Relaxed crystal structures

MgBe2N2 (P-3m1), relaxed in HSE06+D3:
{"group": "P-3m1", "cell": {"a": 2.896, "c": 4.987}, "sites": [["Mg", "1a", 0, 0, 0], ["Be", "2d", "1/3", "2/3", 0.6283], ["N", "2d", "1/3", "2/3", 0.2764]]}

MgBe2N2 (R-3m), relaxed in HSE06+D3:
{"group": "R-3m", "cell": {"a": 2.822, "c": 19.185}, "sites": [["Mg", "3a", 0, 0, 0], ["Be", "6c", 0, 0, 0.427], ["N", "6c", 0, 0, 0.2578]]}

LiMgBN2 (P4/nmm), relaxed in HSE06+D3:
{"group": "P4/nmm", "origin": 1, "cell": {"a": 3.867, "c": 8.589}, "sites": [["Mg", "2a", 0, 0, 0], ["Li", "2b", 0, 0, 0.5], ["N", "2c", 0, 0.5, 0.0865], ["B", "2c", 0, 0.5, 0.2502], ["N", "2c", 0, 0.5, 0.3993]]}

Li4B3N3Te2 (P321), relaxed in HSE06+D3:
{"group": "P321", "cell": {"a": 4.33, "c": 11.026}, "sites": [["B", "3e", 0.3343, 0, 0], ["N", "3e", 0.6677, 0, 0], ["Te", "2d", "1/3", "2/3", 0.6703], ["Li", "2d", "1/3", "2/3", 0.423], ["Li", "2c", 0, 0, 0.7405]]}

Mg2B3N3Te2 (P321), relaxed in HSE06+D3:
{"group": "P321", "cell": {"a": 4.35, "c": 10.793}, "sites": [["B", "3e", 0.3333, 0, 0], ["N", "3e", 0.6667, 0, 0], ["Te", "2d", "1/3", "2/3", 0.6777], ["Mg", "2d", "1/3", "2/3", 0.4108]]}

NaN3 (R-3m), relaxed in HSE06+D3:
{"group": "R-3m", "cell": {"a": 3.584, "c": 15.226}, "sites": [["Na", "3a", 0, 0, 0], ["N", "3b", 0, 0, 0.5], ["N", "6c", 0, 0, 0.4235]]}

NaN3 (P4/mbm), relaxed in HSE06+D3:
{"group": "P4/mbm", "cell": {"a": 5.609, "c": 3.224}, "sites": [["Na", "2a", 0, 0, 0], ["N", "2c", 0, 0.5, 0.5], ["N", "4h", 0.1468, 0.6468, 0.5]]}

NaSnN (P63mc), relaxed in HSE06+D3:
{"group": "P6_3mc", "cell": {"a": 3.267, "c": 10.77}, "sites": [["Na", "2a", 0, 0, 0], ["N", "2b", "1/3", "2/3", 0.1459], ["Sn", "2b", "1/3", "2/3", 0.7446]]}
